Relaxed surfaces of Sn3I5Cl4Ga (P-3)

Miller indices refer to the conventional cell with roughly a = 7.8 Å, c = 19.1 Å. A slab's termination, or an adsorbate's site, needn't be the most stable one. Unless it was free, the lattice is the bulk crystal's, which may come from another functional.

A (0001) slab (8 Cl, 2 Ga, 10 I and 6 Sn atoms), relaxed in r2SCAN:
26
Lattice="7.8898 0 0 -3.9449 6.8328 0 0 0 29.5044" pbc="T T F"
I 5.313 0.088 7.14
I 1.364 2.188 7.14
I 5.158 4.557 7.14
Sn 2.589 0.075 8.991
Sn 6.53 2.205 8.991
Sn 2.715 4.553 8.991
Cl 0 4.555 10.473
I 0 0 10.751
I 3.945 2.278 10.795
Ga 0 4.555 12.928
Cl 0.877 2.646 13.319
Cl -2.092 4.75 13.319
Cl 1.215 6.269 13.319
Cl 2.73 0.564 16.186
Cl 6.037 2.082 16.186
Cl 3.068 4.187 16.186
Ga 3.945 2.278 16.576
I 0 4.555 18.709
I 0 0 18.753
Cl 3.945 2.278 19.031
Sn 1.23 2.28 20.513
Sn -2.586 4.628 20.513
Sn 1.356 6.758 20.513
I -1.213 2.276 22.364
I 2.58 4.645 22.364
I -1.368 6.745 22.364

A (0001) slab (8 Cl, 2 Ga, 10 I and 6 Sn atoms), relaxed in r2SCAN:
26
Lattice="7.8898 0 0 -3.9449 6.8328 0 0 0 30.2711" pbc="T T F"
Cl 2.875 0.47 7.14
Cl 6.045 2.254 7.14
Cl 2.915 4.108 7.14
Ga 3.945 2.278 7.533
I 0 0 9.689
I 0 4.555 9.682
Cl 3.945 2.278 9.987
Sn 1.23 2.278 11.469
Sn -2.587 4.628 11.469
Sn 1.357 6.759 11.469
I -1.212 2.28 13.319
I 2.576 4.644 13.319
I -1.365 6.742 13.319
I 5.31 0.091 16.952
I 1.369 2.189 16.952
I 5.156 4.553 16.952
Sn 2.588 0.074 18.802
Sn 6.532 2.205 18.802
Sn 2.715 4.554 18.802
Cl 0 4.555 20.284
I 0 0 20.582
I 3.945 2.278 20.589
Ga 0 4.555 22.738
Cl 1.03 2.725 23.131
Cl -2.1 4.579 23.131
Cl 1.07 6.362 23.131

A (10-10) slab (16 Cl, 4 Ga, 20 I and 12 Sn atoms), relaxed in r2SCAN with the first 24 atoms held:
52
Lattice="7.8898 0 0 0 18.8577 0 0 0 27.9455" pbc="T T F"
I 0 5.472 11.695
Ga 0 11.253 11.695
Cl 0 13.708 11.695
Sn 5.175 15.19 11.693
I 2.732 17.041 11.697
I 5.309 1.817 11.785
Sn 2.586 3.668 11.768
Cl 2.092 10.862 11.89
Cl 6.675 10.862 13.409
I 1.368 1.817 13.885
Sn 6.534 3.668 13.898
I 3.945 5.428 13.973
I 3.945 13.43 13.973
Sn 1.356 15.19 14.048
I 6.522 17.041 14.06
Cl 1.215 7.996 14.536
Cl 5.798 7.996 16.055
I 5.158 1.817 16.248
Sn 5.304 15.19 16.177
I 2.58 17.041 16.161
Sn 2.715 3.668 16.252
Cl 0 5.15 16.25
Ga 0 7.605 16.25
I 0 13.386 16.25
I 7.879 13.649 6.959
Sn 5.285 15.281 7.203
I 2.605 17.141 7.304
Cl 3.787 8.077 7.456
Cl 6.793 6.276 8.2
Ga 4.8 6.989 8.976
Sn 1.331 15.234 9.108
I 4.064 13.441 9.174
I 6.489 17.061 9.24
Cl 3.788 4.97 9.278
I 1.232 1.965 9.501
Sn 6.713 3.737 9.549
Cl 7.039 10.841 9.778
Cl 4.97 7.846 10.927
Cl 2.92 11.011 17.019
Cl 0.85 8.017 18.167
Sn 1.177 15.12 18.396
I 6.657 16.893 18.445
I 1.401 1.797 18.705
Cl 4.101 13.887 18.667
Sn 6.558 3.624 18.838
I 3.826 5.417 18.772
Ga 3.089 11.868 18.97
Cl 1.097 12.582 19.746
Cl 4.102 10.781 20.489
I 5.285 1.717 20.641
Sn 2.605 3.577 20.742
I 0.011 5.209 20.986

A (01-11) slab (16 Cl, 4 Ga, 20 I and 12 Sn atoms), relaxed in r2SCAN with the first 18 atoms held:
52
Lattice="7.8898 0 0 -3.9449 20.0574 0 0 0 26.9033" pbc="T T F"
Cl 0 7.946 11.532
Ga 3.945 14.459 11.595
I 6.522 0.649 11.847
Cl -1.853 14.158 11.911
Sn 2.715 6.553 12.039
Cl 0.877 11.271 12.358
Sn -2.589 18.962 12.465
I 5.158 4.811 12.666
I 0 17.282 12.994
Cl 2.73 14.676 13.339
I 3.945 9.024 13.564
I 2.58 1.365 13.821
Sn -1.359 7.353 14.247
Sn 1.359 19.688 14.468
I 1.364 5.618 14.893
I 3.945 18.017 15.151
Cl 5.16 12.365 15.376
I 0 9.759 15.72
I 0.089 6.445 7.14
I 2.566 18.783 7.369
Sn 2.623 4.843 7.841
Sn -2.9 16.911 8.273
I 5.358 3.149 8.476
I -0.112 15.619 8.792
I 3.909 7.217 9.034
Cl 1.293 10.05 8.987
I -1.624 19.493 9.03
Sn 6.588 5.526 9.63
Cl 3.16 13.568 9.814
Sn 1.038 18.099 9.849
Cl -2.054 10.501 10.295
I 1.47 3.883 10.379
Ga 0.026 10.186 10.712
Cl 3.906 16.793 10.692
I 6.921 2.185 16.276
Sn 2.612 8.004 16.385
I 5.393 6.467 16.985
Sn 1.437 0.574 17.124
Ga 4.903 12.281 17.494
I 2.882 3.017 17.847
Cl 0.926 19.448 17.784
Cl 3.962 10.229 17.937
Sn -1.144 9.063 18.362
Cl 3.759 13.784 18.459
Cl -1.043 11.938 18.57
I 1.305 7.323 19.042
Sn 5.58 1.616 19.052
Cl -1.495 17.314 19.164
Ga 0.387 18.162 19.686
I 0.252 0.292 19.863
Cl 2.011 16.872 20.102
Cl 0.273 19.926 21.022

A (11-22) slab (24 Cl, 6 Ga, 30 I and 18 Sn atoms), relaxed in r2SCAN with the first 36 atoms held:
78
Lattice="13.6655 0 0 0 20.4417 0 0 0 24.9064" pbc="T T F"
Cl 9.479 9.237 10.176
I 2.278 6.57 10.341
I 6.833 6.53 10.358
Cl 11.388 6.274 10.465
Cl 13.102 9.368 10.488
Cl 7.396 12.597 10.779
Cl 9.11 15.691 10.802
I 0 15.434 10.909
I 4.555 15.394 10.926
Cl 4.75 9.614 11.077
Cl 11.019 12.727 11.091
Sn 2.28 17.533 11.364
Sn 6.758 17.581 11.481
Sn 11.461 17.583 11.484
Ga 9.11 13.426 11.749
I 4.645 19.762 11.896
I 13.578 19.76 11.893
I 9.108 19.82 12.036
I 4.557 3.667 12.871
I 0.088 3.726 13.014
I 9.021 3.725 13.011
Ga 4.555 10.061 13.157
Sn 2.205 5.904 13.423
Sn 6.908 5.905 13.426
Sn 11.386 5.954 13.542
Cl 2.646 10.76 13.815
Cl 8.915 13.873 13.83
I 0 8.053 13.997
I 9.11 8.093 13.981
Cl 4.555 7.796 14.105
Cl 6.269 10.89 14.127
Cl 0.564 14.119 14.418
Cl 2.278 17.213 14.441
I 6.833 16.957 14.548
I 11.388 16.917 14.565
Cl 4.187 14.25 14.73
Cl 0.497 11.352 7.238
I 6.951 14.071 7.387
Cl 11.57 8.039 7.455
I 11.264 14.014 7.531
Cl 4.116 11.376 7.616
Cl 2.263 14.356 7.636
Sn 4.672 16.023 7.976
Sn 9.116 15.956 7.995
Sn 13.523 16.031 7.967
Ga 2.207 12.065 8.313
I 6.634 18.37 8.425
I 11.572 18.384 8.433
I 2.276 18.349 8.504
Ga 11.39 8.487 9.544
I 2.193 2.183 9.625
I 6.913 2.192 9.58
I 11.389 2.148 9.767
Sn 0.043 4.179 9.965
Sn 9.065 4.173 9.957
Sn 4.55 4.364 9.964
Cl 2 12.244 10.439
Cl 11.665 11.243 14.467
Sn 9.115 19.123 14.943
Sn 4.601 19.314 14.95
Sn 13.623 19.308 14.942
I 2.277 0.897 15.14
I 6.753 0.853 15.327
I 11.472 0.862 15.282
Ga 2.275 15 15.362
I 11.39 5.138 16.403
I 2.093 5.103 16.473
I 7.032 5.116 16.481
Ga 11.458 11.422 16.593
Sn 0.143 7.456 16.939
Sn 4.55 7.531 16.912
Sn 8.993 7.464 16.93
Cl 11.403 9.131 17.27
Cl 9.55 12.111 17.29
I 2.402 9.473 17.376
I 6.715 9.416 17.519
Cl 2.095 15.448 17.451
Cl 13.169 12.135 17.668

A (0001) slab (16 Cl, 4 Ga, 20 I and 12 Sn atoms), relaxed in r2SCAN with the first 26 atoms held:
52
Lattice="7.8898 0 0 -3.9449 6.8328 0 0 0 49.1288" pbc="T T F"
I 5.313 0.088 16.952
I 1.364 2.188 16.952
I 5.158 4.557 16.952
Sn 2.589 0.075 18.803
Sn 6.53 2.205 18.803
Sn 2.715 4.553 18.803
Cl 0 4.555 20.286
I 0 0 20.564
I 3.945 2.278 20.607
Ga 0 4.555 22.74
Cl 0.877 2.646 23.131
Cl -2.092 4.75 23.131
Cl 1.215 6.269 23.131
Cl 2.73 0.564 25.998
Cl 6.037 2.082 25.998
Cl 3.068 4.187 25.998
Ga 3.945 2.278 26.388
I 0 4.555 28.522
I 0 0 28.565
Cl 3.945 2.278 28.843
Sn 1.23 2.28 30.325
Sn -2.586 4.628 30.325
Sn 1.356 6.758 30.325
I -1.213 2.276 32.177
I 2.58 4.645 32.177
I -1.368 6.745 32.177
Cl 2.875 0.47 7.14
Cl 6.045 2.254 7.14
Cl 2.915 4.108 7.14
Ga 3.945 2.278 7.533
I 0 0 9.689
I 0 4.555 9.682
Cl 3.945 2.278 9.987
Sn 1.23 2.278 11.469
Sn -2.587 4.628 11.469
Sn 1.357 6.759 11.469
I -1.212 2.28 13.319
I 2.576 4.644 13.319
I -1.365 6.742 13.319
I 5.31 0.091 35.809
I 1.369 2.189 35.809
I 5.156 4.553 35.809
Sn 2.588 0.074 37.66
Sn 6.532 2.205 37.66
Sn 2.715 4.554 37.66
Cl 0 4.555 39.142
I 0 0 39.439
I 3.945 2.278 39.447
Ga 0 4.555 41.596
Cl 1.03 2.725 41.989
Cl -2.1 4.579 41.989
Cl 1.07 6.362 41.989
